Relaxed structures from a DFT study of NH2NH adsorbed on Ir(111) precovered with 3.9 NH per nm²

They can include metastable forms and reference structures, such as a clean host or a free molecule. Learned potentials proposed many of the starting structures, and made any amorphous part.

A slab (H7Ir96N6), relaxed in rev-vdW-DF2 with the first 64 atoms held:
109
Lattice="10.9144 0 0 -5.4572 9.4522 0 0 0 27.5" pbc="T T F"
Ir 1.364 0.788 6
Ir 4.093 0.788 6
Ir 6.822 0.788 6
Ir 9.55 0.788 6
Ir 0 3.151 6
Ir 2.729 3.151 6
Ir 5.457 3.151 6
Ir 8.186 3.151 6
Ir -1.364 5.514 6
Ir 1.364 5.514 6
Ir 4.093 5.514 6
Ir 6.822 5.514 6
Ir -2.729 7.877 6
Ir 0 7.877 6
Ir 2.729 7.877 6
Ir 5.457 7.877 6
Ir 0 0 8.228
Ir 2.729 0 8.228
Ir 5.457 0 8.228
Ir 8.186 0 8.228
Ir -1.364 2.363 8.228
Ir 1.364 2.363 8.228
Ir 4.093 2.363 8.228
Ir 6.822 2.363 8.228
Ir -2.729 4.726 8.228
Ir 0 4.726 8.228
Ir 2.729 4.726 8.228
Ir 5.457 4.726 8.228
Ir -4.093 7.089 8.228
Ir -1.364 7.089 8.228
Ir 1.364 7.089 8.228
Ir 4.093 7.089 8.228
Ir 0 1.575 10.456
Ir 2.729 1.575 10.456
Ir 5.457 1.575 10.456
Ir 8.186 1.575 10.456
Ir -1.364 3.938 10.456
Ir 1.364 3.938 10.456
Ir 4.093 3.938 10.456
Ir 6.822 3.938 10.456
Ir -2.729 6.301 10.456
Ir 0 6.301 10.456
Ir 2.729 6.301 10.456
Ir 5.457 6.301 10.456
Ir -4.093 8.665 10.456
Ir -1.364 8.665 10.456
Ir 1.364 8.665 10.456
Ir 4.093 8.665 10.456
Ir 1.364 0.788 12.684
Ir 4.093 0.788 12.684
Ir 6.822 0.788 12.684
Ir 9.55 0.788 12.684
Ir 0 3.151 12.684
Ir 2.729 3.151 12.684
Ir 5.457 3.151 12.684
Ir 8.186 3.151 12.684
Ir -1.364 5.514 12.684
Ir 1.364 5.514 12.684
Ir 4.093 5.514 12.684
Ir 6.822 5.514 12.684
Ir -2.729 7.877 12.684
Ir 0 7.877 12.684
Ir 2.729 7.877 12.684
Ir 5.457 7.877 12.684
Ir 5.466 0.012 14.945
Ir 1.36 2.363 14.859
Ir 4.09 2.354 14.876
Ir 6.828 2.353 14.909
Ir 9.555 2.35 14.901
Ir -2.723 4.724 14.911
Ir 0.011 4.731 14.902
Ir 2.751 4.714 14.94
Ir 5.461 4.736 14.891
Ir -4.092 7.088 14.9
Ir -1.358 7.092 14.864
Ir 1.377 7.091 14.927
Ir 4.09 7.093 14.872
Ir -2.728 9.447 14.903
Ir 2.727 9.444 14.856
Ir 5.442 9.44 14.94
Ir 2.721 1.53 17.148
Ir 0.012 1.586 17.129
Ir 5.405 1.577 17.127
Ir 8.218 1.599 17.14
Ir -1.371 3.919 17.058
Ir 4.113 3.895 17.117
Ir 6.888 3.966 17.091
Ir 5.504 6.291 17.149
Ir -4.073 8.646 17.054
Ir 1.369 8.681 17.129
Ir 1.367 3.982 17.177
Ir 2.7 6.243 17.165
Ir -2.743 6.283 17.17
Ir 0.041 6.277 17.172
Ir -1.354 8.693 17.159
Ir 4.16 8.687 17.293
N 8.125 0.054 18.422
N 1.375 2.376 18.392
N 4.1 6.978 18.404
N -1.348 7.088 18.381
N 5.023 2.897 18.749
N 6.247 3.586 19.107
H 8.111 0.038 19.447
H 1.336 2.366 19.415
H 4.085 6.969 19.428
H -1.342 7.091 19.404
H 4.487 2.582 19.568
H 6.899 2.968 19.609
H 6.058 4.459 19.619

A slab (H7Ir96N6), relaxed in rev-vdW-DF2 with the first 64 atoms held:
109
Lattice="10.9144 0 0 -5.4572 9.4522 0 0 0 27.5" pbc="T T F"
Ir 1.364 0.788 6
Ir 4.093 0.788 6
Ir 6.822 0.788 6
Ir 9.55 0.788 6
Ir 0 3.151 6
Ir 2.729 3.151 6
Ir 5.457 3.151 6
Ir 8.186 3.151 6
Ir -1.364 5.514 6
Ir 1.364 5.514 6
Ir 4.093 5.514 6
Ir 6.822 5.514 6
Ir -2.729 7.877 6
Ir 0 7.877 6
Ir 2.729 7.877 6
Ir 5.457 7.877 6
Ir 0 0 8.228
Ir 2.729 0 8.228
Ir 5.457 0 8.228
Ir 8.186 0 8.228
Ir -1.364 2.363 8.228
Ir 1.364 2.363 8.228
Ir 4.093 2.363 8.228
Ir 6.822 2.363 8.228
Ir -2.729 4.726 8.228
Ir 0 4.726 8.228
Ir 2.729 4.726 8.228
Ir 5.457 4.726 8.228
Ir -4.093 7.089 8.228
Ir -1.364 7.089 8.228
Ir 1.364 7.089 8.228
Ir 4.093 7.089 8.228
Ir 0 1.575 10.456
Ir 2.729 1.575 10.456
Ir 5.457 1.575 10.456
Ir 8.186 1.575 10.456
Ir -1.364 3.938 10.456
Ir 1.364 3.938 10.456
Ir 4.093 3.938 10.456
Ir 6.822 3.938 10.456
Ir -2.729 6.301 10.456
Ir 0 6.301 10.456
Ir 2.729 6.301 10.456
Ir 5.457 6.301 10.456
Ir -4.093 8.665 10.456
Ir -1.364 8.665 10.456
Ir 1.364 8.665 10.456
Ir 4.093 8.665 10.456
Ir 1.364 0.788 12.684
Ir 4.093 0.788 12.684
Ir 6.822 0.788 12.684
Ir 9.55 0.788 12.684
Ir 0 3.151 12.684
Ir 2.729 3.151 12.684
Ir 5.457 3.151 12.684
Ir 8.186 3.151 12.684
Ir -1.364 5.514 12.684
Ir 1.364 5.514 12.684
Ir 4.093 5.514 12.684
Ir 6.822 5.514 12.684
Ir -2.729 7.877 12.684
Ir 0 7.877 12.684
Ir 2.729 7.877 12.684
Ir 5.457 7.877 12.684
Ir -2.727 9.448 14.845
Ir 0.013 0.001 14.923
Ir 5.466 0.011 14.942
Ir -1.358 2.361 14.883
Ir 1.367 2.366 14.896
Ir 4.088 2.364 14.896
Ir 6.823 2.359 14.885
Ir -2.722 4.716 14.908
Ir 0.017 4.736 14.906
Ir 5.456 4.737 14.903
Ir -4.093 7.094 14.918
Ir -1.352 7.103 14.906
Ir 1.374 7.089 14.867
Ir 4.093 7.088 14.867
Ir 2.735 9.426 14.911
Ir 2.752 4.739 14.985
Ir 8.177 1.543 17.073
Ir 2.72 1.554 17.125
Ir 5.472 1.581 17.134
Ir 4.088 3.87 17.14
Ir 6.893 3.958 17.093
Ir -2.697 6.249 17.068
Ir -0.019 6.32 17.134
Ir 5.509 6.301 17.135
Ir -4.076 8.658 17.129
Ir -1.37 8.654 17.136
Ir -0.042 1.563 17.152
Ir 1.382 3.901 17.151
Ir -1.37 3.952 17.182
Ir 1.356 8.728 17.173
Ir 4.118 8.723 17.151
Ir 2.741 6.223 17.287
N -0.003 3.138 18.418
N 1.301 7.135 18.404
N 4.189 7.137 18.392
N -2.722 9.445 18.41
N 5.042 2.873 18.754
N 6.255 3.58 19.113
H -0.008 3.135 19.441
H 1.262 7.151 19.427
H 4.214 7.189 19.415
H -2.738 9.415 19.434
H 4.506 2.557 19.572
H 6.908 2.972 19.626
H 6.051 4.454 19.617

A slab (H7Ir96N6), relaxed in rev-vdW-DF2 with the first 64 atoms held:
109
Lattice="10.9144 0 0 -5.4572 9.4522 0 0 0 27.5" pbc="T T F"
Ir 1.364 0.788 6
Ir 4.093 0.788 6
Ir 6.822 0.788 6
Ir 9.55 0.788 6
Ir 0 3.151 6
Ir 2.729 3.151 6
Ir 5.457 3.151 6
Ir 8.186 3.151 6
Ir -1.364 5.514 6
Ir 1.364 5.514 6
Ir 4.093 5.514 6
Ir 6.822 5.514 6
Ir -2.729 7.877 6
Ir 0 7.877 6
Ir 2.729 7.877 6
Ir 5.457 7.877 6
Ir 0 0 8.228
Ir 2.729 0 8.228
Ir 5.457 0 8.228
Ir 8.186 0 8.228
Ir -1.364 2.363 8.228
Ir 1.364 2.363 8.228
Ir 4.093 2.363 8.228
Ir 6.822 2.363 8.228
Ir -2.729 4.726 8.228
Ir 0 4.726 8.228
Ir 2.729 4.726 8.228
Ir 5.457 4.726 8.228
Ir -4.093 7.089 8.228
Ir -1.364 7.089 8.228
Ir 1.364 7.089 8.228
Ir 4.093 7.089 8.228
Ir 0 1.575 10.456
Ir 2.729 1.575 10.456
Ir 5.457 1.575 10.456
Ir 8.186 1.575 10.456
Ir -1.364 3.938 10.456
Ir 1.364 3.938 10.456
Ir 4.093 3.938 10.456
Ir 6.822 3.938 10.456
Ir -2.729 6.301 10.456
Ir 0 6.301 10.456
Ir 2.729 6.301 10.456
Ir 5.457 6.301 10.456
Ir -4.093 8.665 10.456
Ir -1.364 8.665 10.456
Ir 1.364 8.665 10.456
Ir 4.093 8.665 10.456
Ir 1.364 0.788 12.684
Ir 4.093 0.788 12.684
Ir 6.822 0.788 12.684
Ir 9.55 0.788 12.684
Ir 0 3.151 12.684
Ir 2.729 3.151 12.684
Ir 5.457 3.151 12.684
Ir 8.186 3.151 12.684
Ir -1.364 5.514 12.684
Ir 1.364 5.514 12.684
Ir 4.093 5.514 12.684
Ir 6.822 5.514 12.684
Ir -2.729 7.877 12.684
Ir 0 7.877 12.684
Ir 2.729 7.877 12.684
Ir 5.457 7.877 12.684
Ir 2.735 0.001 14.915
Ir 5.472 0.005 14.907
Ir 8.187 0.018 14.943
Ir 1.354 2.352 14.89
Ir 4.095 2.359 14.921
Ir 6.826 2.369 14.857
Ir 9.545 2.365 14.867
Ir -2.715 4.719 14.919
Ir 0.022 4.716 14.927
Ir 2.719 4.719 14.905
Ir 5.478 4.73 14.887
Ir -4.085 7.089 14.866
Ir -1.359 7.087 14.908
Ir 1.364 7.09 14.865
Ir 4.097 7.086 14.904
Ir 5.459 9.447 14.895
Ir 4.122 3.984 17.046
Ir 0.018 1.528 17.111
Ir 2.742 1.565 17.135
Ir 6.818 3.929 17.128
Ir -1.326 3.992 17.148
Ir 1.371 8.64 17.133
Ir 4.118 8.646 17.055
Ir -1.349 8.692 17.064
Ir 5.448 1.544 17.159
Ir 1.435 3.902 17.158
Ir -2.672 6.277 17.169
Ir -0.027 6.27 17.168
Ir 2.79 6.273 17.174
Ir 5.446 6.271 17.164
Ir -4.08 8.691 17.159
Ir 8.205 1.501 17.3
N -1.243 2.421 18.386
N 6.755 2.393 18.421
N 1.377 7.05 18.379
N -4.069 7.081 18.372
N 2.42 2.132 19.166
N 1.74 3.429 19.157
H 6.753 2.426 19.445
H -1.167 2.468 19.407
H -4.071 7.067 19.396
H 1.365 7.062 19.403
H 2.449 4.097 19.494
H 1.788 1.437 19.58
H 3.307 2.16 19.686

A slab (H7Ir96N6), relaxed in rev-vdW-DF2 with the first 64 atoms held:
109
Lattice="10.9144 0 0 -5.4572 9.4522 0 0 0 27.5" pbc="T T F"
Ir 1.364 0.788 6
Ir 4.093 0.788 6
Ir 6.822 0.788 6
Ir 9.55 0.788 6
Ir 0 3.151 6
Ir 2.729 3.151 6
Ir 5.457 3.151 6
Ir 8.186 3.151 6
Ir -1.364 5.514 6
Ir 1.364 5.514 6
Ir 4.093 5.514 6
Ir 6.822 5.514 6
Ir -2.729 7.877 6
Ir 0 7.877 6
Ir 2.729 7.877 6
Ir 5.457 7.877 6
Ir 0 0 8.228
Ir 2.729 0 8.228
Ir 5.457 0 8.228
Ir 8.186 0 8.228
Ir -1.364 2.363 8.228
Ir 1.364 2.363 8.228
Ir 4.093 2.363 8.228
Ir 6.822 2.363 8.228
Ir -2.729 4.726 8.228
Ir 0 4.726 8.228
Ir 2.729 4.726 8.228
Ir 5.457 4.726 8.228
Ir -4.093 7.089 8.228
Ir -1.364 7.089 8.228
Ir 1.364 7.089 8.228
Ir 4.093 7.089 8.228
Ir 0 1.575 10.456
Ir 2.729 1.575 10.456
Ir 5.457 1.575 10.456
Ir 8.186 1.575 10.456
Ir -1.364 3.938 10.456
Ir 1.364 3.938 10.456
Ir 4.093 3.938 10.456
Ir 6.822 3.938 10.456
Ir -2.729 6.301 10.456
Ir 0 6.301 10.456
Ir 2.729 6.301 10.456
Ir 5.457 6.301 10.456
Ir -4.093 8.665 10.456
Ir -1.364 8.665 10.456
Ir 1.364 8.665 10.456
Ir 4.093 8.665 10.456
Ir 1.364 0.788 12.684
Ir 4.093 0.788 12.684
Ir 6.822 0.788 12.684
Ir 9.55 0.788 12.684
Ir 0 3.151 12.684
Ir 2.729 3.151 12.684
Ir 5.457 3.151 12.684
Ir 8.186 3.151 12.684
Ir -1.364 5.514 12.684
Ir 1.364 5.514 12.684
Ir 4.093 5.514 12.684
Ir 6.822 5.514 12.684
Ir -2.729 7.877 12.684
Ir 0 7.877 12.684
Ir 2.729 7.877 12.684
Ir 5.457 7.877 12.684
Ir 5.466 0.005 14.945
Ir 1.357 2.366 14.885
Ir 4.099 2.362 14.869
Ir 6.829 2.357 14.906
Ir 9.549 2.358 14.899
Ir -2.716 4.724 14.934
Ir 0.003 4.736 14.892
Ir 2.749 4.715 14.939
Ir 5.46 4.738 14.903
Ir -1.359 7.087 14.86
Ir 1.379 7.089 14.931
Ir 4.093 7.094 14.874
Ir 6.823 7.082 14.909
Ir -2.732 9.435 14.886
Ir 2.728 9.444 14.859
Ir 5.439 9.443 14.934
Ir 2.729 1.52 17.061
Ir 5.406 1.573 17.12
Ir 8.182 1.572 17.13
Ir 4.069 3.869 17.124
Ir 6.884 3.954 17.094
Ir 5.499 6.289 17.143
Ir -4.084 8.688 17.064
Ir 1.364 8.666 17.132
Ir 0.046 1.557 17.151
Ir -1.365 3.902 17.163
Ir 1.388 3.941 17.169
Ir 2.691 6.225 17.153
Ir -2.749 6.277 17.162
Ir 0.026 6.309 17.157
Ir -1.369 8.692 17.164
Ir 4.155 8.684 17.289
N 8.121 0.043 18.427
N 0.023 3.133 18.416
N 4.09 6.966 18.396
N -1.368 7.087 18.383
N 5.002 2.876 18.749
N 6.219 3.575 19.107
H 0.036 3.131 19.439
H 4.076 6.955 19.42
H -1.361 7.096 19.406
H 8.105 0.024 19.451
H 4.465 2.561 19.567
H 6.871 2.966 19.619
H 6.022 4.452 19.609

A slab (H7Ir96N6), relaxed in rev-vdW-DF2 with the first 64 atoms held:
109
Lattice="10.9144 0 0 -5.4572 9.4522 0 0 0 27.5" pbc="T T F"
Ir 1.364 0.788 6
Ir 4.093 0.788 6
Ir 6.822 0.788 6
Ir 9.55 0.788 6
Ir 0 3.151 6
Ir 2.729 3.151 6
Ir 5.457 3.151 6
Ir 8.186 3.151 6
Ir -1.364 5.514 6
Ir 1.364 5.514 6
Ir 4.093 5.514 6
Ir 6.822 5.514 6
Ir -2.729 7.877 6
Ir 0 7.877 6
Ir 2.729 7.877 6
Ir 5.457 7.877 6
Ir 0 0 8.228
Ir 2.729 0 8.228
Ir 5.457 0 8.228
Ir 8.186 0 8.228
Ir -1.364 2.363 8.228
Ir 1.364 2.363 8.228
Ir 4.093 2.363 8.228
Ir 6.822 2.363 8.228
Ir -2.729 4.726 8.228
Ir 0 4.726 8.228
Ir 2.729 4.726 8.228
Ir 5.457 4.726 8.228
Ir -4.093 7.089 8.228
Ir -1.364 7.089 8.228
Ir 1.364 7.089 8.228
Ir 4.093 7.089 8.228
Ir 0 1.575 10.456
Ir 2.729 1.575 10.456
Ir 5.457 1.575 10.456
Ir 8.186 1.575 10.456
Ir -1.364 3.938 10.456
Ir 1.364 3.938 10.456
Ir 4.093 3.938 10.456
Ir 6.822 3.938 10.456
Ir -2.729 6.301 10.456
Ir 0 6.301 10.456
Ir 2.729 6.301 10.456
Ir 5.457 6.301 10.456
Ir -4.093 8.665 10.456
Ir -1.364 8.665 10.456
Ir 1.364 8.665 10.456
Ir 4.093 8.665 10.456
Ir 1.364 0.788 12.684
Ir 4.093 0.788 12.684
Ir 6.822 0.788 12.684
Ir 9.55 0.788 12.684
Ir 0 3.151 12.684
Ir 2.729 3.151 12.684
Ir 5.457 3.151 12.684
Ir 8.186 3.151 12.684
Ir -1.364 5.514 12.684
Ir 1.364 5.514 12.684
Ir 4.093 5.514 12.684
Ir 6.822 5.514 12.684
Ir -2.729 7.877 12.684
Ir 0 7.877 12.684
Ir 2.729 7.877 12.684
Ir 5.457 7.877 12.684
Ir -1.367 2.366 14.849
Ir 2.74 0.002 14.912
Ir 5.469 -0.001 14.914
Ir 8.196 0.023 14.94
Ir 1.355 2.357 14.905
Ir 4.097 2.357 14.9
Ir 6.825 2.369 14.874
Ir -2.712 4.718 14.923
Ir 0.019 4.72 14.931
Ir 2.722 4.719 14.909
Ir 5.475 4.732 14.885
Ir -4.085 7.085 14.903
Ir -1.361 7.089 14.872
Ir 1.365 7.087 14.909
Ir 4.094 7.089 14.861
Ir 5.459 9.446 14.895
Ir 4.121 3.942 17.032
Ir 0.003 1.521 17.102
Ir 2.737 1.579 17.137
Ir -1.329 3.93 17.115
Ir 4.122 8.64 17.13
Ir -4.078 8.691 17.06
Ir 1.375 8.655 17.06
Ir 5.443 1.552 17.152
Ir 1.433 3.94 17.169
Ir 6.818 3.999 17.165
Ir -2.748 6.28 17.162
Ir 0.052 6.273 17.165
Ir 2.714 6.281 17.169
Ir 5.514 6.275 17.189
Ir -1.353 8.702 17.169
Ir 8.197 1.505 17.309
N -1.242 2.402 18.407
N 6.746 2.418 18.404
N -1.348 7.082 18.365
N 4.111 7.066 18.393
N 2.417 2.143 19.168
N 1.712 3.426 19.167
H 6.736 2.446 19.428
H -1.155 2.456 19.427
H -1.348 7.071 19.389
H 4.116 7.09 19.417
H 2.389 4.106 19.54
H 1.802 1.436 19.588
H 3.308 2.185 19.678

A slab (H4Ir96N4), relaxed in rev-vdW-DF2 with the first 64 atoms held:
104
Lattice="10.9144 0 0 -5.4572 9.4522 0 0 0 27.5" pbc="T T F"
Ir 1.364 0.788 6
Ir 4.093 0.788 6
Ir 6.822 0.788 6
Ir 9.55 0.788 6
Ir 0 3.151 6
Ir 2.729 3.151 6
Ir 5.457 3.151 6
Ir 8.186 3.151 6
Ir -1.364 5.514 6
Ir 1.364 5.514 6
Ir 4.093 5.514 6
Ir 6.822 5.514 6
Ir -2.729 7.877 6
Ir 0 7.877 6
Ir 2.729 7.877 6
Ir 5.457 7.877 6
Ir 0 0 8.228
Ir 2.729 0 8.228
Ir 5.457 0 8.228
Ir 8.186 0 8.228
Ir -1.364 2.363 8.228
Ir 1.364 2.363 8.228
Ir 4.093 2.363 8.228
Ir 6.822 2.363 8.228
Ir -2.729 4.726 8.228
Ir 0 4.726 8.228
Ir 2.729 4.726 8.228
Ir 5.457 4.726 8.228
Ir -4.093 7.089 8.228
Ir -1.364 7.089 8.228
Ir 1.364 7.089 8.228
Ir 4.093 7.089 8.228
Ir 0 1.575 10.456
Ir 2.729 1.575 10.456
Ir 5.457 1.575 10.456
Ir 8.186 1.575 10.456
Ir -1.364 3.938 10.456
Ir 1.364 3.938 10.456
Ir 4.093 3.938 10.456
Ir 6.822 3.938 10.456
Ir -2.729 6.301 10.456
Ir 0 6.301 10.456
Ir 2.729 6.301 10.456
Ir 5.457 6.301 10.456
Ir -4.093 8.665 10.456
Ir -1.364 8.665 10.456
Ir 1.364 8.665 10.456
Ir 4.093 8.665 10.456
Ir 1.364 0.788 12.684
Ir 4.093 0.788 12.684
Ir 6.822 0.788 12.684
Ir 9.55 0.788 12.684
Ir 0 3.151 12.684
Ir 2.729 3.151 12.684
Ir 5.457 3.151 12.684
Ir 8.186 3.151 12.684
Ir -1.364 5.514 12.684
Ir 1.364 5.514 12.684
Ir 4.093 5.514 12.684
Ir 6.822 5.514 12.684
Ir -2.729 7.877 12.684
Ir 0 7.877 12.684
Ir 2.729 7.877 12.684
Ir 5.457 7.877 12.684
Ir 1.359 2.364 14.892
Ir 4.099 2.361 14.874
Ir 6.829 2.36 14.906
Ir 9.551 2.358 14.899
Ir -2.705 4.731 14.907
Ir 0.001 4.733 14.898
Ir 2.727 4.726 14.903
Ir 5.461 4.737 14.899
Ir -4.091 7.085 14.908
Ir -1.361 7.087 14.866
Ir 1.378 7.09 14.926
Ir 4.095 7.096 14.88
Ir -2.733 9.438 14.894
Ir 0.005 9.432 14.909
Ir 2.729 9.446 14.865
Ir 5.438 9.446 14.935
Ir 2.785 1.548 17.081
Ir 5.429 1.591 17.066
Ir 8.155 1.601 17.149
Ir 4.1 3.888 17.061
Ir 6.846 3.938 17.079
Ir -4.081 8.697 17.066
Ir 1.358 8.67 17.132
Ir 0.059 1.558 17.153
Ir -1.378 3.903 17.165
Ir 1.408 3.941 17.172
Ir 2.694 6.226 17.15
Ir -2.754 6.265 17.16
Ir 0.033 6.309 17.157
Ir 5.515 6.253 17.159
Ir -1.362 8.707 17.167
Ir 4.159 8.689 17.287
N 8.118 0.052 18.412
N 0.026 3.139 18.403
N 4.103 6.961 18.381
N -1.369 7.088 18.369
H 8.074 0.073 19.436
H 0.032 3.138 19.427
H 4.111 6.908 19.404
H -1.369 7.09 19.394
